Relaxed structures: Ia-3 La2O3(110) on F-43m GaP(110)

1 cell of La2O3(110) on 4 of GaP(110), with [1-11] along [1-1-1]; the film is strained by −4.1% and −4.1% in the plane and +4.6% along its normal. The learned potential PET-MAD placed the film on the substrate, for up to three pairs of terminations. DFT then relaxed up to 6 Å on each side of the interface, with the rest of the substrate held and the rest of the film rigid, and the same atoms of each slab alone.

The strained slab of Ia-3 La2O3(110) alone (40 La and 60 O atoms), relaxed in r2SCAN+rVV10:
100
Lattice="7.6854 5.4344 0 -7.6854 5.4344 0 0 0 33.6" pbc="T T F"
La 2.083 2.059 7.21
O 3.66 6.5 7.325
O 4.008 3.282 7.352
O 0.008 5.772 7.354
La -1.998 7.094 7.43
O 0.065 1.016 7.533
La -2 1.899 7.523
O -4.149 5.886 7.637
La 1.599 7.462 7.717
O -0.422 8.663 7.794
La 3.649 4.743 9.104
O 1.732 3.132 9.232
O -2.011 3.453 9.183
O 1.994 9.052 9.433
La -0.027 10.264 9.402
La -0.068 4.802 9.487
O 5.589 6.027 9.457
O 1.836 6.181 9.731
O -1.871 6.436 9.69
La -3.787 4.891 9.787
La -1.814 2.083 11.324
O 3.928 3.847 11.412
O -0.225 8.801 11.422
O 0.226 0.81 11.45
La 1.867 2.48 11.576
La 1.848 7.766 11.569
O -3.743 3.34 11.733
O -0.214 3.793 11.72
O -4.195 6.241 11.724
La -2.149 7.554 11.833
O 1.865 6.19 13.369
O 5.56 6.448 13.442
La -0.209 10.324 13.39
O -1.848 5.968 13.613
La -3.899 4.814 13.667
La 3.785 4.815 13.664
O 1.729 9.101 13.722
O 2.014 3.183 13.886
La 0.096 4.746 13.945
O -1.983 8.879 13.959
La 2.023 7.539 15.487
O 0.073 0.4 15.632
O -3.615 3.408 15.638
O -4.069 6.28 15.613
La -1.98 1.736 15.759
La -1.988 7.307 15.761
O -0.346 3.414 15.887
O 3.657 5.829 15.893
O 0.107 6.289 15.905
La 1.704 2.104 16.037
La -4.049 4.733 17.582
O 1.717 8.614 17.637
O -1.975 8.88 17.563
O 1.996 3.671 17.805
La -0.055 4.827 17.857
O -2.115 5.967 17.913
La -0.056 10.251 17.857
La 3.938 4.897 18.134
O -5.822 6.189 18.149
O 5.858 6.448 18.077
La -1.817 7.535 19.678
O -0.226 3.353 19.802
O -3.771 3.796 19.823
O 0.229 6.223 19.831
La 1.867 2.331 19.95
La 1.865 7.895 19.956
O 3.954 3.349 20.099
O 3.503 6.22 20.076
O -0.189 9.239 20.086
La -2.135 2.092 20.225
O -5.846 6.15 21.724
La -0.215 4.898 21.766
O -2.13 6.445 21.804
La -3.896 4.795 22.047
La 3.763 4.841 22.028
O 5.837 5.954 21.998
O 1.722 3.666 22.059
O -1.977 3.429 22.333
O 2.012 8.59 22.293
La 0.091 10.15 22.294
La 2.022 2.117 23.812
O 4.053 3.414 23.952
O 0.087 5.842 24.01
O 3.593 6.243 24.021
La -1.943 7.235 24.103
La -2.024 1.863 24.17
O 0.098 0.84 24.265
O -3.988 5.837 24.253
O -0.292 8.907 24.37
La 1.758 7.589 24.567
O -2.092 3.549 25.781
O 1.649 3.146 25.864
La 3.564 4.697 25.891
La -0.028 4.801 26.098
La -0.034 10.386 26.103
O 5.593 5.702 26.181
O 2.02 9.377 26.187
O -1.86 6.457 26.308
La -3.65 5.004 26.378
O 1.846 6.088 26.358

The interface (40 Ga, 40 La, 60 O and 40 P atoms), relaxed in r2SCAN+rVV10:
180
Lattice="7.6854 5.4344 0 -7.6854 5.4344 0 0 0 51.84" pbc="T T F"
P -0.006 1.202 6.626
P -3.849 6.637 6.626
P -0.006 6.637 6.626
P 3.837 6.637 6.626
Ga -1.927 2.338 7.226
Ga 1.916 2.338 7.226
Ga -1.927 7.773 7.226
Ga 1.915 7.773 7.226
Ga -0.001 0.001 8.675
Ga -3.843 5.435 8.675
Ga -0.001 5.435 8.675
Ga 3.842 5.435 8.675
P -5.766 4.078 8.761
P -1.923 4.078 8.761
P 1.919 4.078 8.761
P 5.762 4.078 8.761
P -0.001 1.336 10.652
Ga -1.92 2.704 10.69
Ga 1.922 2.704 10.69
P -3.843 6.77 10.652
P -0.001 6.77 10.652
P 3.842 6.77 10.652
Ga -1.92 8.138 10.69
Ga 1.922 8.138 10.69
Ga 0 0 12.588
P -5.764 4.076 12.588
P -1.921 4.076 12.588
P 1.921 4.076 12.588
P 5.764 4.076 12.588
Ga -3.843 5.434 12.588
Ga 0 5.434 12.588
Ga 3.843 5.434 12.588
P 0 1.359 14.51
Ga -1.921 2.717 14.51
Ga 1.921 2.717 14.51
P -3.843 6.793 14.51
P 0 6.793 14.51
P 3.843 6.793 14.51
Ga -1.921 8.152 14.51
Ga 1.921 8.152 14.51
Ga 0 0 16.431
P -5.764 4.076 16.431
P -1.921 4.076 16.431
P 1.921 4.076 16.431
P 5.764 4.076 16.431
Ga -3.843 5.434 16.431
Ga 0 5.434 16.431
Ga 3.843 5.434 16.431
P 0 1.359 18.352
Ga -1.921 2.717 18.352
Ga 1.921 2.717 18.352
P -3.843 6.793 18.352
P 0 6.793 18.352
P 3.843 6.793 18.352
Ga -1.921 8.152 18.352
Ga 1.921 8.152 18.352
P -5.767 4.087 20.249
P 5.763 4.082 20.25
Ga -0.004 5.399 20.227
Ga 0.005 0.02 20.311
P -1.928 4.066 20.277
P 1.934 4.064 20.279
Ga -3.851 5.45 20.311
Ga 3.853 5.442 20.282
P -0.036 6.848 22.105
Ga 1.941 8.143 22.135
Ga -1.89 2.694 22.193
Ga 1.933 2.725 22.224
P 3.862 6.805 22.202
Ga -1.992 8.186 22.174
P 0.028 1.33 22.294
P -3.861 6.75 22.312
Ga -0.008 5.108 23.58
Ga -3.928 5.117 24.113
Ga 3.926 5.418 24.111
P 1.878 9.258 24.137
P -1.953 9.433 24.109
Ga 0.008 10.64 24.143
P -1.886 3.981 24.204
P 1.95 4.134 24.163
O 3.994 6.279 25.802
O 0.043 0.536 25.875
O -3.991 5.728 25.917
La -2.076 7.169 26.066
La 1.942 1.972 26.314
La 1.88 7.135 26.376
La -1.719 1.962 26.596
O -0.139 8.072 26.706
O 0.19 3.216 26.949
O 3.984 2.911 27.035
La 0.196 9.952 28.009
O 2.276 8.599 28.125
La -3.835 4.921 28.325
O 1.822 5.748 28.258
O -1.818 6.176 28.266
La 3.895 4.722 28.42
O 5.952 5.8 28.428
O -5.873 6.202 28.479
O -2.244 3.211 28.57
La -0.168 4.534 28.743
O 3.864 3.191 30.218
La 1.816 7.358 30.189
O -0.098 8.934 30.211
La -1.89 7.266 30.442
La -1.879 1.787 30.48
O 0.161 2.955 30.482
O 3.742 6.093 30.528
La 2.106 1.71 30.743
O -3.672 5.598 30.66
O 0.061 5.946 30.825
La 4.038 4.514 32.299
O -2.056 3.261 32.422
O 2.084 8.253 32.443
O 6.085 5.826 32.452
La 0.037 4.283 32.571
La 0.035 9.588 32.577
O 2.124 3.265 32.72
O -6.013 5.829 32.697
O -2.019 8.244 32.707
La -3.965 4.522 32.846
La -2.039 1.724 34.393
O 3.73 5.601 34.445
O 0.035 5.859 34.372
O -3.679 6.081 34.616
La 1.956 1.8 34.67
O -0.101 2.947 34.725
La 1.955 7.233 34.667
La -1.735 7.302 34.948
O 0.183 8.866 34.889
O -3.813 3.17 34.962
La 0.193 4.509 36.49
O 2.24 3.206 36.641
O -5.899 5.768 36.616
O 5.929 6.214 36.635
La -3.818 4.742 36.764
La 3.875 4.878 36.762
O -1.723 5.759 36.908
O 1.827 6.22 36.896
O -2.176 8.635 36.889
La -0.126 9.945 37.04
La 1.806 1.881 38.585
O -3.806 3.169 38.566
O -0.113 3.434 38.64
O 0.166 8.378 38.808
La -1.886 1.797 38.861
O -3.945 6.081 38.916
La -1.885 7.222 38.86
O 4.028 5.601 39.08
La 2.108 7.152 39.137
O 0.034 0.426 39.152
La -3.649 4.488 40.679
O 2.111 2.837 40.788
O -1.593 5.804 40.791
O -2.042 8.702 40.782
La 0.029 4.148 40.948
La 0.048 9.724 40.943
O -2.029 2.764 41.107
O 1.678 5.809 41.06
O 2.122 8.681 41.106
La 3.726 4.533 41.182
La -1.994 7.151 42.725
O 0.057 0.42 42.779
O -3.915 5.599 42.811
La 1.961 1.801 42.996
O 3.989 6.005 43.056
La 1.931 7.221 43.108
O -0.095 8.434 43.084
O 3.904 3.152 43.331
O 0.166 3.466 43.272
La -1.763 1.862 43.399
O 2.307 8.788 44.739
La 0.295 10.022 44.794
O -1.643 6.189 44.864
La 3.9 4.67 45.005
O 1.842 5.569 44.978
O -2.1 3.315 45.148
La -3.8 4.932 45.06
O -5.796 6.303 45.135
O 5.907 5.522 45.175
La -0.183 4.559 45.302

The strained slab of Ia-3 La2O3(110) alone (40 La and 60 O atoms), relaxed in r2SCAN+rVV10:
100
Lattice="7.6854 5.4344 0 -7.6854 5.4344 0 0 0 33.6" pbc="T T F"
O 0.07 0.522 7.195
O -3.923 5.607 7.244
La -2.123 7.064 7.216
La 1.941 1.796 7.438
O 3.994 6.32 7.402
O -0.122 8.141 7.43
La 1.938 7.124 7.503
La -1.662 1.884 7.691
O 0.255 3.415 7.725
O 4.001 3.035 7.832
La 0.169 9.91 9.028
O 2.206 8.584 9.236
O 1.795 5.783 9.322
O -1.782 6.215 9.326
La 3.914 4.77 9.415
La -3.829 4.837 9.459
O -2.153 3.2 9.638
O 5.994 5.8 9.559
O -5.861 6.217 9.559
La -0.13 4.494 9.761
O 3.877 3.176 11.256
La 1.801 7.334 11.293
O -0.108 8.893 11.312
O 0.183 2.953 11.53
La -1.886 7.253 11.549
La -1.859 1.768 11.565
O 3.75 6.089 11.596
La 2.123 1.711 11.821
O -3.657 5.595 11.771
O 0.059 5.899 11.872
La 4.042 4.509 13.373
O -2.052 3.256 13.496
O 6.088 5.821 13.526
O 2.088 8.248 13.517
La 0.041 4.278 13.645
La 0.039 9.583 13.651
O 2.128 3.26 13.794
O -6.009 5.824 13.771
O -2.016 8.239 13.781
La -3.962 4.518 13.92
O 0.039 5.854 15.446
La -2.035 1.719 15.467
O 3.733 5.596 15.519
La 1.959 1.795 15.744
O -3.675 6.076 15.69
La 1.959 7.228 15.741
O -0.097 2.942 15.799
O -3.809 3.165 16.036
La -1.731 7.297 16.022
O 0.187 8.861 15.963
La 0.196 4.505 17.564
O 2.244 3.201 17.715
O -5.896 5.763 17.69
O 5.932 6.21 17.709
La -3.815 4.737 17.839
La 3.879 4.873 17.836
O -1.72 5.754 17.983
O 1.831 6.215 17.97
O -2.172 8.63 17.964
La -0.123 9.94 18.114
O -3.802 3.164 19.64
La 1.81 1.877 19.659
O -0.109 3.429 19.714
La -1.882 1.792 19.934
La -1.882 7.217 19.934
O 0.17 8.373 19.882
O -3.941 6.076 19.991
O 0.037 0.421 20.226
O 4.032 5.596 20.154
La 2.111 7.147 20.211
La -3.645 4.484 21.753
O 2.114 2.832 21.862
O -1.59 5.799 21.865
O -2.039 8.697 21.856
La 0.032 4.143 22.022
La 0.051 9.719 22.017
O 1.682 5.804 22.134
O -2.025 2.759 22.181
O 2.126 8.676 22.18
La 3.73 4.528 22.256
La -1.99 7.146 23.799
O 0.061 0.415 23.852
O -3.912 5.594 23.885
La 1.964 1.796 24.07
O 3.993 6.001 24.13
La 1.934 7.216 24.183
O -0.092 8.429 24.158
O 0.17 3.461 24.346
O 3.907 3.147 24.405
La -1.76 1.857 24.473
O 2.311 8.783 25.813
O -1.64 6.184 25.938
La 0.299 10.017 25.868
La 3.903 4.665 26.078
La -3.796 4.927 26.134
O 1.846 5.564 26.052
O -2.097 3.31 26.222
O 5.91 5.517 26.249
O -5.792 6.299 26.209
La -0.179 4.554 26.376
